Relaxed structures: Fm-3m ScSe(100) on P63/mmc Ti2GaC(0001)

5 cells of ScSe(100) on 9 of Ti2GaC(0001), with [001] along [1-100]; the film is strained by +1.1% and −2.7% in the plane and +0.4% along its normal. The learned potential PET-MAD placed the film on the substrate, for up to three pairs of terminations. DFT then relaxed up to 6 Å on each side of the interface, with the rest of the substrate held and the rest of the film rigid, and the same atoms of each slab alone.

The interface (18 C, 18 Ga, 25 Sc, 25 Se and 36 Ti atoms), relaxed in r2SCAN+rVV10:
122
Lattice="0 5.3077 0 -13.7897 -2.6538 0 0 0 38.4" pbc="T T F"
Ga -13.788 -0.885 6.942
Ga -10.724 -0.885 6.942
Ga -7.66 -0.885 6.942
Ga -12.256 1.769 6.942
Ga -9.192 1.769 6.942
Ga -6.127 1.769 6.942
Ga -3.063 1.769 6.942
Ga -4.595 4.423 6.942
Ga -1.531 4.423 6.942
Ti -12.259 -1.769 9.068
Ti -9.195 -1.769 9.068
Ti -10.727 0.885 9.068
Ti -7.663 0.885 9.068
Ti -4.598 0.885 9.068
Ti -1.534 0.885 9.068
Ti -6.131 3.539 9.068
Ti -3.066 3.539 9.068
Ti -0.002 3.539 9.068
C -12.26 -0.001 10.224
C -9.195 -0.001 10.224
C -6.131 -0.001 10.224
C -3.067 -0.001 10.224
C -0.002 -0.001 10.224
C -10.727 2.653 10.224
C -7.663 2.653 10.224
C -4.599 2.653 10.224
C -1.534 2.653 10.224
Ti -10.728 -0.884 11.365
Ti -7.663 -0.884 11.365
Ti -4.599 -0.884 11.365
Ti -12.26 1.769 11.365
Ti -9.196 1.769 11.365
Ti -6.131 1.769 11.365
Ti -3.067 1.769 11.365
Ti -0.002 1.769 11.365
Ti -1.535 4.423 11.365
Ga -12.258 -1.769 13.523
Ga -9.193 -1.769 13.523
Ga -10.725 0.885 13.523
Ga -7.661 0.885 13.523
Ga -4.597 0.885 13.523
Ga -1.532 0.885 13.523
Ga -6.129 3.538 13.523
Ga -3.064 3.538 13.523
Ga 0 3.538 13.523
Ti -10.733 -0.878 15.694
Ti -7.659 -0.875 15.693
Ti -4.6 -0.874 15.694
Ti -12.257 1.773 15.697
Ti -9.191 1.77 15.701
Ti -6.129 1.768 15.699
Ti -3.068 1.77 15.7
Ti -0.001 1.773 15.696
Ti -1.526 4.429 15.694
C -12.249 0.007 16.84
C -9.188 0.007 16.839
C -6.13 0.008 16.829
C -3.072 0.007 16.839
C -0.01 0.007 16.841
C -10.736 2.656 16.844
C -7.668 2.656 16.847
C -4.59 2.657 16.848
C -1.522 2.657 16.842
Ti -9.217 -1.768 17.946
Ti -6.129 3.543 17.925
Ti -3.037 3.54 17.948
Ti -12.277 -1.757 17.965
Ti -13.771 0.897 17.972
Ti -10.694 0.879 17.994
Ti -7.66 0.887 18.018
Ti -4.603 0.889 18.015
Ti -1.567 0.879 17.989
Se -11.727 2.116 20.149
Se -6.155 2.112 20.108
Se -8.892 -0.493 20.192
Se -3.435 -0.499 20.191
Se -0.593 2.119 20.155
Sc -11.598 -0.525 20.715
Sc -6.17 -0.506 20.72
Sc -8.922 2.134 20.72
Sc -3.394 2.132 20.721
Sc -0.721 4.78 20.715
Sc -8.924 -0.487 22.93
Sc -3.398 -0.493 22.929
Sc -11.677 2.128 22.917
Sc -6.161 2.109 22.916
Sc -0.647 2.131 22.918
Se -11.685 -0.524 23.343
Se -0.637 4.786 23.343
Se -6.161 -0.539 23.351
Se -8.917 2.16 23.351
Se -3.406 2.156 23.351
Sc -11.675 -0.512 26.005
Se -8.918 -0.512 26.005
Sc -6.16 -0.512 26.005
Se -3.402 -0.512 26.005
Se -11.675 2.142 26.005
Sc -8.918 2.142 26.005
Se -6.16 2.142 26.005
Sc -3.402 2.142 26.005
Se -0.644 2.142 26.005
Sc -0.644 4.795 26.005
Se -11.68 -0.522 28.655
Se -6.164 -0.522 28.655
Se -8.922 2.132 28.655
Se -3.406 2.132 28.655
Se -0.648 4.786 28.655
Sc -8.921 -0.522 28.811
Sc -3.405 -0.522 28.811
Sc -11.678 2.132 28.811
Sc -6.163 2.132 28.811
Sc -0.647 2.132 28.811
Sc -11.68 -0.516 31.226
Sc -6.165 -0.516 31.226
Sc -8.922 2.138 31.226
Sc -3.407 2.138 31.226
Sc -0.649 4.792 31.226
Se -8.923 -0.518 31.604
Se -3.407 -0.518 31.604
Se -11.681 2.136 31.604
Se -6.165 2.136 31.604
Se -0.649 2.136 31.604

The strained slab of Fm-3m ScSe(100) alone (25 Sc and 25 Se atoms), relaxed in r2SCAN+rVV10:
50
Lattice="0 5.3077 0 -13.7897 -2.6538 0 0 0 25.6" pbc="T T F"
Se -8.915 -0.497 7.084
Se -3.4 -0.497 7.085
Se -11.673 2.157 7.085
Se -6.157 2.157 7.085
Se -0.641 2.157 7.084
Sc -11.673 -0.497 7.546
Sc -6.158 -0.497 7.546
Sc -8.915 2.157 7.546
Sc -3.399 2.157 7.546
Sc -0.642 4.811 7.547
Sc -8.914 -0.497 9.88
Sc -3.397 -0.497 9.881
Sc -11.672 2.157 9.88
Sc -6.158 2.157 9.88
Sc -0.641 2.157 9.88
Se -11.672 -0.497 10.143
Se -6.155 -0.497 10.143
Se -8.915 2.157 10.143
Se -3.399 2.157 10.143
Se -0.64 4.811 10.143
Sc -11.671 -0.494 12.809
Se -8.913 -0.494 12.809
Sc -6.155 -0.494 12.809
Se -3.397 -0.494 12.809
Se -11.671 2.16 12.809
Sc -8.913 2.16 12.809
Se -6.155 2.16 12.809
Sc -3.397 2.16 12.809
Se -0.639 2.16 12.809
Sc -0.639 4.813 12.809
Se -11.675 -0.504 15.46
Se -6.159 -0.504 15.46
Se -8.917 2.15 15.46
Se -3.401 2.15 15.46
Se -0.643 4.804 15.46
Sc -8.916 -0.504 15.616
Sc -3.4 -0.504 15.616
Sc -11.674 2.15 15.616
Sc -6.158 2.15 15.616
Sc -0.642 2.15 15.616
Sc -11.676 -0.498 18.03
Sc -6.16 -0.498 18.03
Sc -8.918 2.156 18.03
Sc -3.402 2.156 18.03
Sc -0.644 4.81 18.03
Se -8.918 -0.5 18.409
Se -3.402 -0.5 18.409
Se -11.676 2.154 18.409
Se -6.16 2.154 18.409
Se -0.644 2.154 18.409

The interface (18 C, 18 Ga, 25 Sc, 25 Se and 36 Ti atoms), relaxed in r2SCAN+rVV10:
122
Lattice="0 5.3077 0 -13.7897 -2.6538 0 0 0 38.4" pbc="T T F"
Ti -10.724 -0.885 6.53
Ti -7.66 -0.885 6.53
Ti -4.596 -0.885 6.53
Ti -12.257 1.769 6.53
Ti -9.192 1.769 6.53
Ti -6.128 1.769 6.53
Ti -3.063 1.769 6.53
Ti 0.001 1.769 6.53
Ti -1.531 4.423 6.53
C -12.255 -0.001 7.674
C -9.191 -0.001 7.674
C -6.126 -0.001 7.674
C -3.062 -0.001 7.674
C -13.787 2.653 7.674
C -10.723 2.653 7.674
C -7.658 2.653 7.674
C -4.594 2.653 7.674
C -1.53 2.653 7.674
Ti -12.254 -1.769 8.815
Ti -9.19 -1.769 8.815
Ti -13.787 0.885 8.815
Ti -10.722 0.885 8.815
Ti -7.658 0.885 8.815
Ti -4.593 0.885 8.815
Ti -1.529 0.885 8.815
Ti -6.126 3.539 8.815
Ti -3.061 3.539 8.815
Ga -10.725 -0.885 10.978
Ga -7.661 -0.885 10.978
Ga -4.597 -0.885 10.978
Ga -12.258 1.769 10.978
Ga -9.193 1.769 10.978
Ga -6.129 1.769 10.978
Ga -3.064 1.769 10.978
Ga 0 1.769 10.978
Ga -1.532 4.423 10.978
Ti -1.535 0.882 13.146
Ti -3.068 3.536 13.146
Ti -12.256 -1.772 13.161
Ti -9.194 -1.769 13.174
Ti -10.723 0.872 13.172
Ti -7.668 0.872 13.177
Ti -4.605 0.873 13.156
Ti -6.139 3.538 13.166
Ti 0.001 3.528 13.153
C -12.268 -0.012 14.305
C -9.196 -0.022 14.329
C -6.128 -0.014 14.314
C -3.056 -0.007 14.281
C -1.546 2.648 14.279
C -13.786 2.652 14.278
C -10.729 2.652 14.306
C -7.663 2.655 14.314
C -4.606 2.653 14.278
Ti -12.255 1.76 15.438
Ti -9.197 1.767 15.447
Ti -6.133 1.761 15.441
Ti -3.096 1.77 15.426
Ti -1.506 4.423 15.424
Ti -10.757 -0.893 15.485
Ti -7.646 -0.891 15.504
Ti -0.039 1.764 15.451
Ti -4.564 4.417 15.452
Ga -9.248 3.463 17.611
Ga -12.758 -1.965 17.683
Ga -13.472 0.744 17.692
Ga -4.905 0.735 17.7
Ga -1.963 0.653 17.652
Ga -10.602 0.932 17.681
Ga -7.769 1.01 17.692
Ga -5.584 3.32 17.683
Ga -2.605 3.297 17.659
Sc -3.7 -0.623 19.916
Sc -0.87 2.036 19.916
Sc -9.179 -0.38 19.996
Sc -11.998 1.955 20.045
Sc -6.359 1.955 20.063
Se -11.914 -0.654 20.859
Se -6.449 -0.658 20.854
Se -3.645 2.029 20.859
Se -9.185 2.181 20.887
Se -0.927 4.685 20.856
Sc -11.944 -0.613 23.523
Se -9.187 -0.586 23.526
Sc -6.43 -0.616 23.523
Se -3.674 -0.614 23.524
Se -11.947 2.042 23.523
Se -6.428 2.039 23.52
Sc -3.671 2.041 23.506
Se -0.911 2.041 23.526
Sc -9.188 2.07 23.522
Sc -0.914 4.695 23.505
Se -11.945 -0.608 26.284
Sc -9.187 -0.608 26.284
Se -6.429 -0.608 26.284
Sc -3.671 -0.608 26.284
Sc -11.945 2.046 26.284
Se -9.187 2.046 26.284
Sc -6.429 2.046 26.284
Se -3.671 2.046 26.284
Sc -0.913 2.046 26.284
Se -0.913 4.7 26.284
Se -9.191 -0.617 28.934
Se -3.675 -0.617 28.934
Se -11.949 2.037 28.934
Se -6.433 2.037 28.934
Se -0.917 2.037 28.934
Sc -11.948 -0.618 29.09
Sc -6.432 -0.618 29.09
Sc -9.19 2.036 29.09
Sc -3.674 2.036 29.09
Sc -0.916 4.69 29.09
Sc -9.192 -0.612 31.504
Sc -3.676 -0.612 31.504
Sc -11.95 2.042 31.504
Sc -6.434 2.042 31.504
Sc -0.918 2.042 31.504
Se -11.95 -0.614 31.883
Se -6.434 -0.614 31.883
Se -9.192 2.04 31.883
Se -3.676 2.04 31.883
Se -0.918 4.694 31.883
